Relaxed structures from a DFT study of SiHMe3 adsorbed on TiN(111), with a full layer of NH in the places of the next N

They can include metastable forms and reference structures, such as a clean host or a free molecule. Learned potentials proposed many of the starting structures, and made any amorphous part.

A slab (C3H22N48O12SiTi48), relaxed in r2SCAN+rVV10 with the first 48 atoms held:
134
Lattice="10.3475 0 0 -5.1737 8.9612 0 0 0 31" pbc="T T F"
O 1.725 0 5
O 6.898 0 5
O -0.862 1.494 5
O 4.311 1.494 5
O 1.725 2.987 5
O 6.898 2.987 5
O -0.862 4.481 5
O 4.311 4.481 5
O -3.449 5.974 5
O 1.725 5.974 5
O -0.862 7.468 5
O 4.311 7.468 5
Ti 3.449 0 5.95
Ti 8.623 0 5.95
Ti 0.862 1.494 5.95
Ti 6.036 1.494 5.95
Ti -1.725 2.987 5.95
Ti 3.449 2.987 5.95
Ti 0.862 4.481 5.95
Ti 6.036 4.481 5.95
Ti -1.725 5.974 5.95
Ti 3.449 5.974 5.95
Ti -4.311 7.468 5.95
Ti 0.862 7.468 5.95
N 0 0 7.17
N 5.174 0 7.17
N 2.587 1.494 7.17
N 7.761 1.494 7.17
N 0 2.987 7.17
N 5.174 2.987 7.17
N -2.587 4.481 7.17
N 2.587 4.481 7.17
N 0 5.974 7.17
N 5.174 5.974 7.17
N -2.587 7.468 7.17
N 2.587 7.468 7.17
Ti 1.725 0 8.389
Ti 6.898 0 8.389
Ti -0.862 1.494 8.389
Ti 4.311 1.494 8.389
Ti 1.725 2.987 8.389
Ti 6.898 2.987 8.389
Ti -0.862 4.481 8.389
Ti 4.311 4.481 8.389
Ti -3.449 5.974 8.389
Ti 1.725 5.974 8.389
Ti -0.862 7.468 8.389
Ti 4.311 7.468 8.389
N 3.45 0 9.611
N 8.622 0 9.611
N 0.863 1.494 9.61
N 6.036 1.493 9.611
N -1.724 2.988 9.61
N 3.449 2.987 9.61
N 0.863 4.482 9.611
N 6.036 4.481 9.61
N -1.724 5.975 9.611
N 3.448 5.975 9.611
N -4.312 7.468 9.61
N 0.862 7.468 9.612
Ti 0.002 0.001 10.832
Ti 5.174 0.001 10.841
Ti 2.587 1.495 10.832
Ti 7.762 1.495 10.836
Ti 0 2.986 10.832
Ti 5.174 2.99 10.832
Ti -2.588 4.48 10.832
Ti 2.588 4.481 10.835
Ti 0.001 5.975 10.841
Ti 5.176 5.975 10.832
Ti -2.587 7.469 10.835
Ti 2.587 7.469 10.841
N 1.724 0.001 12.05
N -0.861 1.494 12.05
N 4.312 1.494 12.049
N 1.725 2.986 12.049
N 6.899 2.989 12.05
N -0.862 4.481 12.049
N 4.313 4.481 12.049
N -3.45 5.974 12.049
N 4.312 7.468 12.049
N 1.724 5.976 12.057
N -0.861 7.468 12.057
N 1.724 8.96 12.057
Ti 3.447 -0.001 13.283
Ti 8.624 0.01 13.283
Ti 0.864 1.497 13.284
Ti 6.044 1.499 13.283
Ti -1.717 2.999 13.279
Ti 3.456 2.982 13.279
Ti 0.87 4.483 13.284
Ti 6.038 4.484 13.284
Ti -1.727 5.982 13.283
Ti 3.45 5.971 13.283
Ti 0.865 7.472 13.309
Ti 6.028 7.471 13.279
N -0.001 0.001 14.357
N 5.172 0.005 14.357
N 2.589 1.492 14.357
N 7.765 1.5 14.352
N 0.002 2.99 14.357
N 5.175 2.986 14.357
N -2.585 4.483 14.357
N 2.591 4.476 14.352
N -0.002 5.971 14.356
N 5.172 5.975 14.357
N -2.593 7.468 14.352
N 2.592 7.468 14.357
H 5.128 0.064 15.367
H 2.579 1.482 15.371
H 7.789 1.542 15.365
H 0 2.977 15.371
H 5.172 2.98 15.372
H 2.616 4.414 15.364
H 7.752 4.475 15.371
H -0.047 5.895 15.366
H 5.168 5.961 15.371
H -2.658 7.46 15.364
H 2.666 7.455 15.367
H 5.169 8.956 15.372
H 6.944 0.043 16.583
H 1.744 5.893 16.585
H -0.936 7.472 16.586
C 6.943 0.015 17.676
C 1.722 5.91 17.678
C -0.909 7.484 17.68
H 7.983 0.021 18.012
H 6.472 0.934 18.035
H 1.209 5.007 18.018
H 2.754 5.86 18.035
H -1.468 6.616 18.038
H -1.435 8.381 18.018
Si 0.861 7.457 18.286
H 0.863 7.458 19.778

A slab (C3H22N48O12SiTi48), relaxed in rev-vdW-DF2 with the first 48 atoms held:
134
Lattice="10.362 0 0 -5.181 8.9737 0 0 0 31.0434" pbc="T T F"
O 1.727 0 5.007
O 6.908 0 5.007
O -0.863 1.496 5.007
O 4.317 1.496 5.007
O 1.727 2.991 5.007
O 6.908 2.991 5.007
O -0.863 4.487 5.007
O 4.317 4.487 5.007
O -3.454 5.982 5.007
O 1.727 5.982 5.007
O -0.863 7.479 5.007
O 4.317 7.479 5.007
Ti 3.454 0 5.958
Ti 8.635 0 5.958
Ti 0.863 1.496 5.958
Ti 6.045 1.496 5.958
Ti -1.727 2.991 5.958
Ti 3.454 2.991 5.958
Ti 0.863 4.487 5.958
Ti 6.045 4.487 5.958
Ti -1.727 5.982 5.958
Ti 3.454 5.982 5.958
Ti -4.317 7.479 5.958
Ti 0.863 7.479 5.958
N 0 0 7.18
N 5.181 0 7.18
N 2.591 1.496 7.18
N 7.772 1.496 7.18
N 0 2.991 7.18
N 5.181 2.991 7.18
N -2.591 4.487 7.18
N 2.591 4.487 7.18
N 0 5.982 7.18
N 5.181 5.982 7.18
N -2.591 7.479 7.18
N 2.591 7.479 7.18
Ti 1.727 0 8.401
Ti 6.908 0 8.401
Ti -0.863 1.496 8.401
Ti 4.317 1.496 8.401
Ti 1.727 2.991 8.401
Ti 6.908 2.991 8.401
Ti -0.863 4.487 8.401
Ti 4.317 4.487 8.401
Ti -3.454 5.982 8.401
Ti 1.727 5.982 8.401
Ti -0.863 7.479 8.401
Ti 4.317 7.479 8.401
N 3.455 0 9.624
N 8.634 0 9.624
N 0.864 1.496 9.623
N 6.045 1.495 9.624
N -1.727 2.992 9.623
N 3.454 2.992 9.623
N 0.864 4.488 9.624
N 6.045 4.488 9.623
N -1.726 5.984 9.624
N 3.453 5.984 9.624
N -4.317 7.479 9.623
N 0.864 7.479 9.625
Ti 0.002 0.002 10.848
Ti 2.59 1.498 10.848
Ti 0.001 2.991 10.848
Ti 5.181 2.995 10.848
Ti -2.591 4.487 10.848
Ti 5.183 5.984 10.848
Ti 5.182 0.002 10.855
Ti 7.773 1.498 10.851
Ti 2.592 4.488 10.851
Ti 0.001 5.984 10.855
Ti -2.59 7.48 10.851
Ti 2.591 7.48 10.855
N 1.727 0.002 12.066
N 6.908 0 12.072
N -0.862 1.497 12.066
N 4.318 1.497 12.066
N 1.727 2.991 12.066
N 6.908 2.993 12.066
N -0.863 4.488 12.066
N 4.319 4.487 12.066
N -3.454 5.983 12.066
N 1.727 5.984 12.072
N -0.862 7.479 12.072
N 4.318 7.479 12.066
Ti 3.451 0 13.298
Ti 8.636 0.009 13.298
Ti 0.865 1.499 13.299
Ti 6.052 1.501 13.298
Ti -1.72 3.003 13.294
Ti 3.46 2.986 13.294
Ti 0.871 4.489 13.299
Ti 6.046 4.49 13.299
Ti -1.73 5.99 13.298
Ti 3.455 5.98 13.298
Ti 0.865 7.482 13.32
Ti 6.037 7.481 13.294
N 5.18 0.004 14.381
N 10.36 0.001 14.383
N 2.592 1.495 14.383
N 7.775 1.502 14.378
N 0.002 2.994 14.383
N 5.183 2.99 14.383
N -2.589 4.49 14.383
N 2.594 4.483 14.378
N -0.002 5.981 14.381
N 5.179 5.984 14.383
N -2.596 7.479 14.378
N 2.595 7.479 14.381
H 5.141 0.056 15.402
H 2.583 1.486 15.407
H 7.798 1.541 15.4
H 0 2.983 15.407
H 5.18 2.986 15.407
H 2.616 4.43 15.4
H 7.764 4.483 15.407
H -0.039 5.917 15.401
H 5.176 5.972 15.407
H -2.654 7.472 15.399
H 2.658 7.472 15.402
H 5.177 8.97 15.407
H 6.947 0.077 16.692
H 1.767 5.912 16.698
H -0.952 7.477 16.695
C 6.929 0.054 17.793
C 1.754 5.944 17.8
C -0.92 7.481 17.797
H 7.971 0.084 18.148
H 6.428 0.971 18.142
H -1.466 8.371 18.147
H 1.259 5.028 18.158
H 2.798 5.922 18.15
H -1.462 6.591 18.153
Si 0.861 7.486 18.405
H 0.861 7.488 19.905

A slab (C3H22N48O12SiTi48), relaxed in vdW-DF2 with the first 48 atoms held:
134
Lattice="10.6041 0 0 -5.3021 9.1834 0 0 0 31.7688" pbc="T T F"
O 1.768 0 5.124
O 7.069 0 5.124
O -0.883 1.531 5.124
O 4.418 1.531 5.124
O 1.768 3.061 5.124
O 7.069 3.061 5.124
O -0.883 4.592 5.124
O 4.418 4.592 5.124
O -3.535 6.122 5.124
O 1.768 6.122 5.124
O -0.883 7.653 5.124
O 4.418 7.653 5.124
Ti 3.534 0 6.098
Ti 8.837 0 6.098
Ti 0.883 1.531 6.098
Ti 6.186 1.531 6.098
Ti -1.768 3.061 6.098
Ti 3.534 3.061 6.098
Ti 0.883 4.592 6.098
Ti 6.186 4.592 6.098
Ti -1.768 6.122 6.098
Ti 3.534 6.122 6.098
Ti -4.418 7.653 6.098
Ti 0.883 7.653 6.098
N 0 0 7.348
N 5.302 0 7.348
N 2.651 1.531 7.348
N 7.953 1.531 7.348
N 0 3.061 7.348
N 5.302 3.061 7.348
N -2.651 4.592 7.348
N 2.651 4.592 7.348
N 0 6.122 7.348
N 5.302 6.122 7.348
N -2.651 7.653 7.348
N 2.651 7.653 7.348
Ti 1.768 0 8.597
Ti 7.069 0 8.597
Ti -0.883 1.531 8.597
Ti 4.418 1.531 8.597
Ti 1.768 3.061 8.597
Ti 7.069 3.061 8.597
Ti -0.883 4.592 8.597
Ti 4.418 4.592 8.597
Ti -3.535 6.122 8.597
Ti 1.768 6.122 8.597
Ti -0.883 7.653 8.597
Ti 4.418 7.653 8.597
N 3.535 0 9.848
N 8.836 0 9.848
N 0.884 1.531 9.847
N 6.186 1.53 9.848
N -1.767 3.062 9.847
N 3.535 3.061 9.847
N 0.884 4.593 9.848
N 6.186 4.592 9.847
N -1.767 6.123 9.848
N 3.534 6.123 9.848
N -4.418 7.653 9.847
N 0.884 7.653 9.849
Ti 0.002 0.002 11.101
Ti 5.303 0.002 11.107
Ti 2.651 1.533 11.101
Ti 7.954 1.532 11.103
Ti 0 3.061 11.101
Ti 5.302 3.064 11.101
Ti -2.651 4.592 11.101
Ti 2.652 4.592 11.103
Ti 0.001 6.124 11.107
Ti 5.304 6.124 11.101
Ti -2.651 7.654 11.103
Ti 2.652 7.654 11.107
N 1.767 0.001 12.345
N 7.069 0 12.349
N -0.883 1.531 12.345
N 4.418 1.532 12.345
N 1.767 3.061 12.345
N 7.069 3.062 12.345
N -0.884 4.591 12.345
N 4.419 4.592 12.345
N -3.535 6.122 12.345
N 1.767 6.123 12.349
N -0.883 7.653 12.349
N 4.419 7.653 12.345
Ti 3.533 0 13.613
Ti 8.838 0.008 13.613
Ti 0.885 1.534 13.615
Ti 6.192 1.535 13.613
Ti -1.762 3.071 13.613
Ti 3.54 3.057 13.612
Ti 0.89 4.593 13.613
Ti 6.187 4.595 13.615
Ti -1.769 6.129 13.613
Ti 3.536 6.12 13.613
Ti 0.885 7.656 13.631
Ti 6.18 7.656 13.612
N 5.301 0.003 14.694
N 10.602 0 14.696
N 2.652 1.529 14.696
N 7.955 1.535 14.692
N 0.001 3.063 14.696
N 5.303 3.06 14.696
N -2.65 4.594 14.696
N 2.653 4.588 14.692
N -0.001 6.12 14.694
N 5.3 6.123 14.696
N -2.655 7.653 14.692
N 2.654 7.653 14.694
H 5.274 0.04 15.712
H 2.647 1.524 15.716
H 7.967 1.555 15.711
H 0 3.056 15.716
H 5.302 3.058 15.716
H 2.665 4.559 15.711
H 7.949 4.59 15.716
H -0.028 6.074 15.711
H 5.299 6.115 15.716
H -2.687 7.649 15.711
H 2.7 7.648 15.712
H 5.299 9.181 15.716
H 7.105 0.051 17.15
H 1.796 6.055 17.153
H -0.954 7.652 17.152
C 7.088 0.015 18.243
C 1.772 6.089 18.246
C -0.914 7.656 18.245
H 8.124 0.034 18.594
H 6.599 0.926 18.6
H 1.27 5.183 18.597
H 2.805 6.057 18.604
H -1.459 6.777 18.603
H -1.448 8.544 18.596
Si 0.882 7.648 18.854
H 0.882 7.649 20.343
